Relaxed structures from a DFT study of an adatom of Ni on free-standing monolayer 2H-WSe2

They can include metastable forms and reference structures, such as a clean host or a free molecule. Learned potentials proposed many of the starting structures, and made any amorphous part.

A slab (NiSe72W36, charge +2, net moment 2 μB), relaxed in r2SCAN+rVV10:
109
Lattice="19.7951 0 0 -9.8975 17.143 0 0 0 19" pbc="T T F"
Se -0.003 1.889 7.341
Se 3.296 1.903 7.298
Se 6.592 1.904 7.273
Se 9.894 1.906 7.262
Se 13.2 1.908 7.269
Se 16.494 1.903 7.284
Se 1.651 4.746 7.287
Se -1.648 4.754 7.283
Se 4.945 4.756 7.273
Se 8.247 4.761 7.261
Se 11.545 4.759 7.257
Se 14.842 4.76 7.268
Se -3.298 7.617 7.257
Se 0 7.613 7.267
Se 3.302 7.617 7.265
Se 6.598 7.615 7.262
Se 9.893 7.618 7.257
Se 13.197 7.62 7.256
Se -4.951 10.478 7.257
Se -1.646 10.478 7.259
Se 1.654 10.475 7.262
Se 4.951 10.481 7.265
Se 8.252 10.478 7.27
Se 11.543 10.474 7.268
Se -6.604 13.338 7.283
Se -3.304 13.336 7.266
Se 0.002 13.337 7.262
Se 3.314 13.342 7.271
Se 6.615 13.341 7.294
Se 9.895 13.332 7.285
Se -8.262 16.195 7.34
Se -4.962 16.199 7.287
Se -1.649 16.194 7.264
Se 1.655 16.19 7.264
Se 4.964 16.201 7.294
Se 8.269 16.203 7.345
W 6.604 -0.001 8.94
W 9.901 0.002 8.929
W 13.187 0.008 8.94
W 8.246 2.86 8.932
W 11.544 2.857 8.93
W 14.843 2.861 8.947
W 0.003 5.716 8.946
W 3.301 5.72 8.941
W 6.6 5.711 8.932
W 9.899 5.715 8.926
W 13.188 5.718 8.926
W 16.489 5.721 8.933
W -4.946 8.573 8.923
W -1.653 8.573 8.927
W 1.651 8.57 8.93
W 4.952 8.574 8.93
W 8.247 8.568 8.93
W 11.545 8.562 8.927
W -3.299 11.424 8.927
W 0.005 11.431 8.927
W 3.3 11.433 8.932
W 6.6 11.417 8.941
W 9.899 11.424 8.947
W 13.198 11.419 8.934
W -4.945 14.287 8.945
W -1.65 14.288 8.93
W 1.654 14.285 8.932
W 0.008 0.004 9.011
W 3.31 0.014 8.979
W 16.49 0.032 8.978
W 1.668 2.859 8.979
W 4.954 2.859 8.953
W 18.109 2.864 8.969
W 4.955 14.289 8.953
W 8.272 14.266 8.978
W 11.536 14.251 8.969
Se 3.322 1.916 10.643
Se 6.612 1.904 10.609
Se 9.896 1.906 10.597
Se 13.183 1.912 10.607
Se 16.467 1.927 10.644
Se -1.667 4.794 10.613
Se 1.661 4.79 10.62
Se 4.955 4.773 10.609
Se 8.253 4.765 10.598
Se 11.543 4.763 10.596
Se 14.833 4.777 10.601
Se -3.303 7.627 10.596
Se -0.003 7.63 10.6
Se 3.304 7.629 10.6
Se 6.599 7.616 10.597
Se 9.896 7.615 10.596
Se 13.199 7.621 10.592
Se -4.944 10.469 10.596
Se -1.646 10.478 10.592
Se 1.65 10.476 10.596
Se 4.943 10.472 10.602
Se 8.247 10.461 10.607
Se 11.553 10.457 10.601
Se -6.577 13.303 10.613
Se -3.29 13.325 10.6
Se 0 13.333 10.596
Se 3.297 13.332 10.607
Se 6.59 13.306 10.618
Se 9.903 13.298 10.644
Se -4.918 16.187 10.62
Se -1.638 16.189 10.6
Se 1.643 16.188 10.602
Se 4.921 16.197 10.617
Se -0.022 2.028 10.675
Se -8.151 16.11 10.675
Se 8.156 16.138 10.692
Ni 0.025 0.014 11.744

A slab (NiSe72W36, charge +2), relaxed in r2SCAN+rVV10:
109
Lattice="19.7951 0 0 -9.8975 17.143 0 0 0 19" pbc="T T F"
Se 6.6 1.899 7.718
Se 9.898 1.899 7.718
Se 4.943 4.759 7.721
Se 8.249 4.762 7.701
Se 11.555 4.758 7.721
Se 3.295 7.623 7.718
Se 6.599 7.62 7.701
Se 9.899 7.62 7.701
Se 13.203 7.623 7.718
Se -4.946 10.478 7.727
Se -1.648 10.475 7.731
Se 1.649 10.478 7.727
Se 4.945 10.48 7.718
Se 8.249 10.485 7.721
Se 11.554 10.48 7.718
Se -3.3 13.335 7.73
Se 0.003 13.335 7.731
Se -1.648 16.189 7.727
Se 3.29 1.9 7.776
Se 13.208 1.9 7.776
Se -1.648 4.751 7.798
Se 1.64 4.756 7.776
Se 14.858 4.756 7.776
Se -3.293 7.603 7.76
Se -0.004 7.603 7.76
Se -6.609 13.347 7.76
Se 3.313 13.347 7.76
Se 6.6 13.346 7.776
Se 9.898 13.346 7.776
Se -8.257 16.197 7.798
Se -4.965 16.196 7.76
Se 1.668 16.196 7.76
Se 4.96 16.197 7.798
Se -0.032 1.886 7.964
Se 16.53 1.886 7.964
Se 8.249 16.23 7.964
W 6.609 0.005 9.398
W 9.889 0.005 9.399
W 4.975 2.86 9.402
W 8.249 2.863 9.378
W 11.524 2.86 9.402
W 3.314 5.736 9.402
W 6.603 5.717 9.371
W 9.895 5.717 9.372
W 13.184 5.736 9.402
W -1.648 8.586 9.414
W 1.659 8.578 9.399
W 4.954 8.57 9.378
W 8.249 8.568 9.371
W 11.544 8.57 9.378
W 14.839 8.578 9.399
W -3.298 11.43 9.397
W 0.001 11.43 9.397
W 3.299 11.419 9.399
W 6.589 11.407 9.402
W 9.909 11.407 9.402
W 13.199 11.419 9.398
W -4.935 14.28 9.414
W -1.648 14.286 9.397
W 1.639 14.28 9.414
W 1.703 2.888 9.473
W 14.795 2.888 9.474
W -3.294 5.715 9.457
W -0.003 5.715 9.457
W 8.249 14.226 9.474
W -8.245 14.29 9.456
W 4.948 14.29 9.457
W -6.6 17.141 9.457
W 3.302 17.141 9.457
W -1.648 2.996 9.606
W -9.777 17.074 9.606
W 6.48 17.075 9.605
Se 8.249 4.771 11.04
Se 6.607 7.616 11.04
Se 9.892 7.616 11.04
Se 3.381 1.918 11.108
Se 6.625 1.911 11.062
Se 9.873 1.911 11.062
Se 13.117 1.918 11.109
Se 1.701 4.826 11.108
Se 4.975 4.777 11.056
Se 11.523 4.777 11.057
Se 14.797 4.826 11.109
Se 3.318 7.639 11.062
Se 13.18 7.639 11.062
Se -3.31 7.657 11.083
Se 0.013 7.657 11.083
Se 8.249 10.448 11.056
Se -4.946 10.478 11.066
Se -1.648 10.491 11.072
Se 1.649 10.478 11.066
Se 4.942 10.452 11.062
Se 11.556 10.452 11.062
Se -6.571 13.305 11.083
Se -3.286 13.327 11.072
Se -0.011 13.327 11.072
Se 3.274 13.305 11.083
Se 6.57 13.258 11.108
Se 9.929 13.258 11.108
Se -4.91 16.183 11.083
Se -1.648 16.189 11.066
Se 1.613 16.183 11.083
Ni 18.147 0.952 11.163
Se -1.648 4.883 11.21
Se -8.143 16.131 11.21
Se 4.846 16.131 11.21
Se 0.228 2.037 11.298
Se 16.27 2.037 11.298
Se 8.249 15.928 11.299

A slab (NiSe72W36, charge +2, net moment 2 μB), relaxed in r2SCAN+rVV10:
109
Lattice="19.7951 0 0 -9.8975 17.143 0 0 0 19" pbc="T T F"
Se 6.595 1.9 7.711
Se 9.903 1.9 7.711
Se 4.944 4.759 7.714
Se 8.249 4.757 7.694
Se 11.553 4.759 7.714
Se 3.294 7.617 7.711
Se 6.595 7.621 7.694
Se 9.903 7.621 7.694
Se 13.204 7.617 7.711
Se -4.943 10.479 7.721
Se -1.649 10.469 7.725
Se 1.646 10.479 7.721
Se 4.948 10.482 7.711
Se 8.249 10.482 7.714
Se 11.55 10.482 7.711
Se -3.305 13.337 7.725
Se 0.007 13.337 7.725
Se -1.649 16.185 7.721
Se 3.286 1.894 7.769
Se 13.212 1.894 7.768
Se -1.649 4.74 7.801
Se 1.634 4.754 7.769
Se 14.864 4.754 7.769
Se -3.296 7.602 7.752
Se -0.001 7.602 7.752
Se -6.611 13.344 7.752
Se 3.313 13.343 7.752
Se 6.597 13.351 7.769
Se 9.9 13.351 7.769
Se -8.266 16.201 7.801
Se -4.963 16.196 7.752
Se 1.666 16.196 7.752
Se 4.968 16.201 7.801
Se -0.027 1.888 7.964
Se 16.525 1.888 7.964
Se 8.249 16.222 7.963
W 6.611 0.005 9.392
W 9.887 0.005 9.392
W 4.967 2.86 9.394
W 8.249 2.856 9.371
W 11.531 2.859 9.394
W 3.311 5.728 9.394
W 6.607 5.718 9.364
W 9.891 5.718 9.364
W 13.187 5.728 9.394
W -1.649 8.578 9.407
W 1.661 8.578 9.392
W 4.949 8.571 9.371
W 8.249 8.562 9.364
W 11.549 8.571 9.371
W 14.836 8.578 9.392
W -3.293 11.431 9.391
W -0.004 11.431 9.391
W 3.299 11.415 9.392
W 6.593 11.412 9.394
W 9.905 11.412 9.394
W 13.198 11.416 9.392
W -4.942 14.282 9.407
W -1.649 14.28 9.391
W 1.645 14.282 9.407
W 1.713 2.892 9.469
W 14.785 2.892 9.47
W -3.291 5.72 9.452
W -0.006 5.72 9.452
W 8.249 14.214 9.47
W -8.238 14.288 9.452
W 4.941 14.288 9.452
W -6.596 17.134 9.452
W 3.298 17.134 9.452
W -1.649 2.975 9.609
W -9.796 17.084 9.609
W 6.499 17.084 9.608
Se 4.977 4.777 11.048
Se 8.249 4.766 11.033
Se 11.521 4.777 11.048
Se 6.603 7.617 11.033
Se 9.895 7.617 11.033
Se 8.249 10.445 11.048
Se 3.38 1.913 11.105
Se 6.621 1.912 11.055
Se 9.877 1.912 11.055
Se 13.118 1.913 11.105
Se 1.697 4.826 11.105
Se 14.8 4.826 11.105
Se 3.317 7.633 11.055
Se 13.181 7.633 11.055
Se -3.313 7.657 11.079
Se 0.016 7.657 11.079
Se -4.943 10.479 11.059
Se -1.649 10.485 11.065
Se 1.646 10.479 11.059
Se 4.946 10.454 11.055
Se 11.552 10.454 11.055
Se -6.571 13.301 11.079
Se -3.29 13.329 11.065
Se -0.007 13.329 11.065
Se 3.274 13.301 11.079
Se 6.567 13.26 11.105
Se 9.931 13.26 11.105
Se -4.907 16.184 11.079
Se -1.649 16.185 11.059
Se 1.61 16.184 11.079
Ni 18.146 0.951 11.166
Se -1.649 4.876 11.202
Se -8.149 16.134 11.201
Se 4.852 16.134 11.201
Se 0.236 2.042 11.305
Se 16.261 2.042 11.305
Se 8.249 15.917 11.306

A slab (NiSe72W36), relaxed in r2SCAN+rVV10:
109
Lattice="19.7951 0 0 -9.8975 17.143 0 0 0 19" pbc="T T F"
Se 9.898 1.906 7.346
Se 8.248 4.761 7.347
Se 11.548 4.761 7.347
Se -3.299 7.617 7.346
Se 3.3 7.617 7.346
Se 6.6 7.618 7.346
Se 9.898 7.619 7.347
Se 13.196 7.618 7.347
Se -4.949 10.477 7.346
Se -1.65 10.476 7.344
Se 1.651 10.476 7.344
Se 4.951 10.477 7.346
Se 0 13.334 7.344
Se -1.651 16.191 7.346
Se 1.651 16.191 7.346
Se 0.001 1.886 7.417
Se 3.296 1.902 7.375
Se 6.594 1.906 7.355
Se 13.202 1.906 7.355
Se 16.5 1.902 7.375
Se -1.648 4.753 7.365
Se 1.649 4.753 7.365
Se 4.948 4.757 7.355
Se 14.848 4.756 7.355
Se 0.001 7.613 7.351
Se 8.253 10.48 7.355
Se 11.544 10.48 7.355
Se -6.604 13.338 7.365
Se -3.304 13.336 7.351
Se 3.305 13.336 7.35
Se 6.606 13.338 7.365
Se 9.898 13.338 7.375
Se -8.264 16.2 7.417
Se -4.956 16.194 7.365
Se 4.957 16.194 7.365
Se 8.264 16.2 7.417
W 3.315 0.012 9.049
W 6.606 0 9.018
W 9.898 -0.001 9.01
W 13.19 0 9.018
W 16.48 0.012 9.048
W 1.669 2.864 9.049
W 4.951 2.858 9.031
W 8.25 2.858 9.013
W 11.546 2.858 9.013
W 14.845 2.858 9.03
W 18.127 2.864 9.049
W -3.302 5.72 9.018
W 0.001 5.716 9.026
W 3.303 5.72 9.018
W 6.601 5.715 9.013
W 9.898 5.714 9.011
W 13.195 5.715 9.013
W -4.948 8.571 9.011
W -1.65 8.572 9.011
W 1.651 8.573 9.011
W 4.949 8.571 9.01
W 8.249 8.569 9.013
W 11.547 8.569 9.014
W -6.594 11.422 9.018
W -3.298 11.427 9.011
W 0.001 11.428 9.008
W 3.299 11.427 9.011
W 6.596 11.422 9.018
W 9.898 11.427 9.031
W -4.946 14.284 9.026
W -1.648 14.285 9.011
W 1.649 14.285 9.01
W 4.947 14.284 9.026
W 8.251 14.266 9.049
W 11.545 14.266 9.049
W 0 0 9.089
Se 3.314 1.913 10.715
Se 6.609 1.905 10.685
Se 9.898 1.904 10.677
Se 13.187 1.905 10.685
Se 16.482 1.913 10.714
Se -1.661 4.787 10.694
Se 1.662 4.787 10.694
Se 4.955 4.77 10.685
Se 8.251 4.763 10.678
Se 11.545 4.763 10.678
Se 14.841 4.77 10.685
Se -3.3 7.626 10.679
Se 0.001 7.628 10.68
Se 3.301 7.627 10.679
Se 6.599 7.619 10.677
Se 9.898 7.616 10.678
Se 13.198 7.619 10.677
Se -4.942 10.471 10.679
Se -1.647 10.477 10.675
Se 1.648 10.477 10.675
Se 4.943 10.471 10.678
Se 8.244 10.467 10.685
Se 11.552 10.467 10.685
Se -6.582 13.31 10.694
Se -3.291 13.329 10.68
Se 0.001 13.331 10.675
Se 3.292 13.329 10.68
Se 6.583 13.31 10.694
Se 9.898 13.317 10.714
Se -4.921 16.188 10.694
Se -1.642 16.188 10.678
Se 1.642 16.188 10.678
Se 4.921 16.188 10.694
Se 0.001 2.023 10.774
Se -8.145 16.131 10.775
Se 8.145 16.131 10.774
Ni 0 -0.001 11.656

A slab (NiSe72W36, charge +1, net moment 1 μB), relaxed in r2SCAN+rVV10:
109
Lattice="19.7951 0 0 -9.8975 17.143 0 0 0 19" pbc="T T F"
Se 3.293 1.9 7.312
Se 6.591 1.906 7.288
Se 9.895 1.905 7.276
Se 13.197 1.906 7.284
Se 16.493 1.904 7.3
Se 1.651 4.75 7.301
Se -1.651 4.755 7.295
Se 4.947 4.754 7.288
Se 8.244 4.759 7.275
Se 11.544 4.76 7.272
Se 14.843 4.758 7.28
Se -3.299 7.618 7.271
Se 0.002 7.612 7.281
Se 3.301 7.616 7.278
Se 6.598 7.616 7.276
Se 9.895 7.616 7.272
Se 13.194 7.617 7.27
Se -4.948 10.476 7.271
Se -1.647 10.477 7.272
Se 1.655 10.477 7.276
Se 4.953 10.478 7.279
Se 8.251 10.475 7.285
Se 11.543 10.474 7.28
Se -6.604 13.334 7.295
Se -3.303 13.338 7.281
Se 0.004 13.336 7.276
Se 3.312 13.34 7.287
Se 6.614 13.341 7.306
Se 9.896 13.33 7.3
Se -4.958 16.196 7.301
Se -1.651 16.192 7.278
Se 1.654 16.192 7.279
Se 4.964 16.199 7.306
Se -0.002 1.889 7.355
Se -8.262 16.196 7.355
Se 8.267 16.201 7.361
W 9.898 0.001 8.943
W 8.248 2.858 8.945
W 11.543 2.86 8.943
W 6.6 5.713 8.945
W 9.895 5.712 8.939
W 13.191 5.715 8.939
W 16.487 5.722 8.946
W -4.95 8.57 8.935
W -1.65 8.572 8.939
W 1.652 8.572 8.943
W 4.951 8.571 8.943
W 8.249 8.565 8.943
W 11.545 8.565 8.939
W -3.298 11.427 8.939
W 0.002 11.429 8.939
W 3.303 11.429 8.945
W 13.2 11.416 8.946
W -1.647 14.286 8.943
W 1.652 14.288 8.945
W 0.006 0.003 9.024
W 3.314 0.011 8.991
W 6.606 0.001 8.953
W 13.19 0.005 8.953
W 16.487 0.032 8.99
W 1.667 2.863 8.991
W 4.95 2.857 8.967
W 14.84 2.862 8.96
W 18.112 2.866 8.981
W -0.001 5.715 8.958
W 3.304 5.719 8.953
W 6.6 11.419 8.953
W 9.899 11.42 8.96
W -4.948 14.283 8.958
W 4.955 14.289 8.965
W 8.272 14.262 8.99
W 11.539 14.251 8.981
Se 6.611 1.906 10.62
Se 9.897 1.905 10.609
Se 13.181 1.911 10.617
Se -1.669 4.795 10.625
Se 1.661 4.793 10.63
Se 4.957 4.772 10.62
Se 8.251 4.763 10.61
Se 11.543 4.765 10.607
Se 14.834 4.776 10.613
Se -3.303 7.629 10.606
Se -0.001 7.63 10.611
Se 3.302 7.628 10.612
Se 6.599 7.617 10.609
Se 9.898 7.613 10.607
Se 13.196 7.618 10.603
Se -4.942 10.467 10.606
Se -1.647 10.477 10.604
Se 1.649 10.478 10.607
Se 4.945 10.469 10.613
Se 8.246 10.458 10.617
Se 11.554 10.457 10.613
Se -6.579 13.299 10.625
Se -3.29 13.326 10.611
Se 0.002 13.331 10.607
Se 3.295 13.33 10.616
Se 6.589 13.306 10.631
Se -4.915 16.184 10.63
Se -1.64 16.187 10.612
Se 1.642 16.19 10.613
Se 4.921 16.195 10.631
Se 3.317 1.914 10.654
Se 16.467 1.929 10.653
Se -0.021 2.032 10.688
Se 9.905 13.296 10.653
Se -8.147 16.108 10.688
Se 8.152 16.135 10.705
Ni 0.023 0.013 11.73

A slab (NiSe72W36, charge +1, net moment 1 μB), relaxed in r2SCAN+rVV10:
109
Lattice="19.7951 0 0 -9.8975 17.143 0 0 0 19" pbc="T T F"
Se 6.597 1.9 7.713
Se 9.901 1.9 7.713
Se 4.943 4.759 7.715
Se 8.249 4.76 7.696
Se 11.555 4.759 7.715
Se 3.294 7.62 7.713
Se 6.598 7.621 7.696
Se 9.9 7.621 7.696
Se 13.204 7.621 7.713
Se -4.945 10.478 7.723
Se -1.649 10.472 7.728
Se 1.648 10.478 7.723
Se 4.946 10.482 7.713
Se 8.249 10.485 7.715
Se 11.552 10.482 7.713
Se -3.302 13.336 7.727
Se 0.005 13.336 7.728
Se -1.649 16.188 7.723
Se 3.288 1.897 7.77
Se 13.21 1.897 7.77
Se -1.649 4.744 7.804
Se 1.637 4.755 7.77
Se 14.861 4.755 7.77
Se -3.294 7.603 7.753
Se -0.003 7.603 7.753
Se -6.61 13.346 7.753
Se 3.312 13.346 7.753
Se 6.599 13.349 7.77
Se 9.899 13.349 7.77
Se -8.263 16.2 7.804
Se -4.964 16.196 7.753
Se 1.667 16.196 7.753
Se 4.966 16.201 7.804
Se -0.028 1.889 7.961
Se 16.526 1.889 7.961
Se 8.249 16.224 7.961
W 6.608 0.004 9.392
W 9.89 0.004 9.392
W 4.97 2.86 9.394
W 8.249 2.861 9.371
W 11.528 2.861 9.394
W 3.313 5.731 9.394
W 6.604 5.717 9.364
W 9.894 5.717 9.364
W 13.185 5.731 9.394
W -1.649 8.58 9.408
W 1.658 8.577 9.393
W 4.953 8.57 9.371
W 8.249 8.567 9.364
W 11.545 8.57 9.371
W 14.84 8.577 9.393
W -3.297 11.43 9.391
W 0 11.43 9.391
W 3.299 11.42 9.392
W 6.592 11.41 9.394
W 9.906 11.41 9.394
W 13.199 11.42 9.393
W -4.941 14.282 9.408
W -1.649 14.285 9.391
W 1.644 14.282 9.408
W 1.71 2.891 9.469
W 14.788 2.891 9.469
W -3.296 5.722 9.452
W -0.002 5.722 9.452
W 8.249 14.218 9.469
W -8.24 14.285 9.452
W 4.943 14.285 9.452
W -6.593 17.138 9.452
W 3.296 17.138 9.452
W -1.649 2.973 9.606
W -9.798 17.086 9.605
W 6.501 17.086 9.605
Se 4.975 4.777 11.048
Se 8.249 4.769 11.031
Se 11.523 4.777 11.048
Se 6.605 7.616 11.032
Se 9.893 7.616 11.031
Se 8.249 10.447 11.048
Se 3.381 1.916 11.103
Se 6.623 1.912 11.053
Se 9.875 1.912 11.053
Se 13.117 1.916 11.103
Se 1.7 4.826 11.103
Se 14.798 4.826 11.103
Se 3.318 7.636 11.053
Se 13.18 7.636 11.053
Se -3.311 7.657 11.079
Se 0.014 7.657 11.079
Se -4.946 10.478 11.058
Se -1.649 10.488 11.064
Se 1.649 10.478 11.058
Se 4.944 10.453 11.053
Se 11.554 10.453 11.053
Se -6.571 13.304 11.079
Se -3.288 13.328 11.064
Se -0.009 13.328 11.063
Se 3.274 13.304 11.079
Se 6.569 13.259 11.103
Se 9.929 13.259 11.103
Se -4.909 16.183 11.079
Se -1.649 16.189 11.058
Se 1.612 16.183 11.079
Ni 18.146 0.953 11.168
Se -1.649 4.877 11.197
Se -8.149 16.135 11.196
Se 4.852 16.135 11.195
Se 0.236 2.042 11.303
Se 16.262 2.042 11.304
Se 8.25 15.919 11.304

A slab (NiSe72W36, charge +1, net moment 1 μB), relaxed in HSE06:
109
Lattice="19.7233 0 0 -9.8616 17.0809 0 0 0 19" pbc="T T F"
Se 3.284 1.896 7.226
Se 6.569 1.9 7.205
Se 9.86 1.899 7.194
Se 13.15 1.899 7.202
Se 16.434 1.897 7.219
Se -1.646 4.739 7.212
Se 1.645 4.735 7.217
Se 4.93 4.739 7.205
Se 8.216 4.744 7.193
Se 11.503 4.744 7.191
Se 14.791 4.741 7.2
Se -3.287 7.591 7.191
Se 0.001 7.585 7.199
Se 3.288 7.59 7.196
Se 6.575 7.589 7.194
Se 9.86 7.59 7.191
Se 13.147 7.59 7.19
Se -4.931 10.438 7.191
Se -1.643 10.439 7.191
Se 1.647 10.439 7.193
Se 4.934 10.439 7.196
Se 8.22 10.438 7.202
Se 11.502 10.438 7.2
Se -6.58 13.286 7.212
Se -3.292 13.289 7.199
Se 0.002 13.287 7.193
Se 3.297 13.291 7.203
Se 6.586 13.29 7.22
Se 9.86 13.284 7.219
Se -4.938 16.138 7.217
Se -1.645 16.134 7.196
Se 1.646 16.134 7.196
Se 4.941 16.139 7.22
Se -0.001 1.884 7.271
Se -8.23 16.138 7.271
Se 8.234 16.141 7.274
W 0.003 0.002 8.942
W 3.304 0.012 8.901
W 6.582 0.001 8.867
W 9.862 0.001 8.857
W 13.142 0.003 8.867
W 16.421 0.023 8.901
W 4.933 2.848 8.879
W 8.219 2.849 8.859
W 11.502 2.849 8.857
W 1.663 2.855 8.901
W 14.786 2.851 8.874
W 18.051 2.858 8.894
W -0.001 5.694 8.872
W 3.292 5.699 8.867
W 6.577 5.694 8.859
W 9.861 5.693 8.854
W 13.144 5.695 8.855
W 16.429 5.701 8.862
W -4.932 8.539 8.852
W -1.645 8.541 8.855
W 1.645 8.541 8.857
W 4.932 8.54 8.857
W 8.219 8.536 8.857
W 11.504 8.536 8.855
W -3.287 11.386 8.855
W 0.001 11.388 8.854
W 3.289 11.387 8.859
W 6.574 11.379 8.867
W 9.862 11.38 8.874
W 13.152 11.378 8.862
W -4.931 14.233 8.872
W -1.642 14.235 8.857
W 1.644 14.236 8.859
W 4.935 14.236 8.877
W 8.23 14.21 8.901
W 11.501 14.203 8.893
Se 6.588 1.9 10.53
Se 9.861 1.899 10.52
Se 13.133 1.903 10.528
Se 8.221 4.747 10.52
Se 11.501 4.747 10.518
Se -1.66 4.776 10.537
Se 1.655 4.775 10.541
Se 4.939 4.755 10.53
Se 14.782 4.758 10.525
Se -3.291 7.601 10.519
Se -0.001 7.602 10.522
Se 3.29 7.601 10.523
Se 6.575 7.591 10.52
Se 9.862 7.587 10.518
Se 13.148 7.591 10.516
Se -4.924 10.43 10.519
Se -1.642 10.439 10.516
Se 1.642 10.44 10.518
Se 4.926 10.431 10.523
Se 8.215 10.423 10.528
Se 11.511 10.422 10.525
Se -6.555 13.255 10.537
Se -3.278 13.279 10.522
Se 0.001 13.283 10.518
Se 3.281 13.281 10.525
Se 6.561 13.259 10.541
Se -4.898 16.127 10.541
Se -1.634 16.129 10.523
Se 1.635 16.131 10.523
Se 4.901 16.133 10.541
Se 3.308 1.91 10.561
Se 16.409 1.918 10.559
Se -0.013 2.005 10.577
Se 9.866 13.251 10.559
Se -8.132 16.067 10.577
Se 8.137 16.085 10.588
Ni 0.027 0.016 11.81

A slab (NiSe72W36, charge +1, net moment 1 μB), relaxed in HSE06:
109
Lattice="19.7233 0 0 -9.8616 17.0809 0 0 0 19" pbc="T T F"
Se 8.218 4.739 7.634
Se 6.571 7.592 7.634
Se 9.865 7.592 7.634
Se 3.275 1.885 7.715
Se 6.572 1.887 7.656
Se 9.865 1.888 7.656
Se 13.161 1.885 7.715
Se 1.628 4.738 7.715
Se 4.924 4.739 7.654
Se 11.513 4.739 7.654
Se 14.809 4.739 7.715
Se -3.279 7.567 7.702
Se -0.008 7.567 7.702
Se 3.278 7.592 7.656
Se 13.158 7.592 7.656
Se -4.927 10.439 7.671
Se -1.643 10.43 7.678
Se 1.64 10.439 7.671
Se 4.925 10.444 7.656
Se 8.218 10.446 7.654
Se 11.512 10.444 7.656
Se -6.59 13.302 7.702
Se -3.293 13.287 7.678
Se 0.006 13.287 7.678
Se 3.303 13.302 7.702
Se 6.571 13.3 7.715
Se 9.866 13.3 7.715
Se -4.955 16.135 7.703
Se -1.643 16.127 7.671
Se 1.668 16.135 7.702
Se -1.643 4.692 7.785
Se -8.262 16.156 7.786
Se 4.975 16.156 7.785
Se -0.029 1.879 7.912
Se 16.466 1.88 7.911
Se 8.218 16.165 7.912
W 6.58 0.001 9.336
W 9.857 0.001 9.335
W 4.952 2.849 9.333
W 8.218 2.848 9.308
W 11.484 2.85 9.332
W 3.302 5.709 9.332
W 6.579 5.695 9.299
W 9.857 5.695 9.299
W 13.135 5.709 9.332
W 1.649 8.542 9.335
W 4.933 8.538 9.308
W 8.218 8.534 9.299
W 11.503 8.538 9.308
W 14.788 8.542 9.335
W -3.286 11.386 9.337
W -0.001 11.386 9.337
W 3.287 11.38 9.335
W 6.568 11.365 9.333
W 9.869 11.365 9.333
W 13.15 11.38 9.336
W -1.643 14.231 9.337
W 1.71 2.883 9.41
W 14.727 2.884 9.41
W -3.289 5.697 9.402
W 0.002 5.697 9.402
W -1.643 8.544 9.355
W -8.214 14.229 9.402
W -4.927 14.23 9.355
W 1.64 14.23 9.355
W 4.927 14.229 9.402
W 8.218 14.157 9.41
W -6.569 17.078 9.402
W 3.282 17.078 9.402
W -1.644 2.907 9.571
W -9.808 17.048 9.571
W 6.521 17.049 9.572
Se 3.374 1.914 11.043
Se 6.599 1.905 10.988
Se 9.838 1.905 10.988
Se 13.062 1.913 11.043
Se 1.702 4.81 11.043
Se 4.96 4.76 10.981
Se 8.218 4.751 10.963
Se 11.477 4.76 10.981
Se 14.735 4.81 11.043
Se -3.3 7.626 11.023
Se 0.013 7.626 11.023
Se 3.307 7.607 10.988
Se 6.581 7.586 10.963
Se 9.855 7.586 10.963
Se 13.129 7.607 10.988
Se -4.93 10.437 10.997
Se -1.643 10.447 11.005
Se 1.644 10.437 10.997
Se 4.927 10.412 10.988
Se 8.218 10.404 10.981
Se 11.51 10.411 10.988
Se 6.546 13.2 11.043
Se 9.891 13.2 11.044
Se -6.549 13.254 11.024
Se -3.278 13.278 11.005
Se -0.009 13.278 11.005
Se 3.263 13.254 11.023
Se -4.893 16.124 11.024
Se -1.643 16.13 10.998
Se 1.606 16.124 11.023
Se -1.643 4.842 11.133
Se -8.132 16.081 11.134
Se 4.845 16.081 11.134
Se 0.258 2.045 11.246
Se 16.178 2.045 11.246
Se 8.218 15.833 11.246
Ni 18.08 0.948 11.366
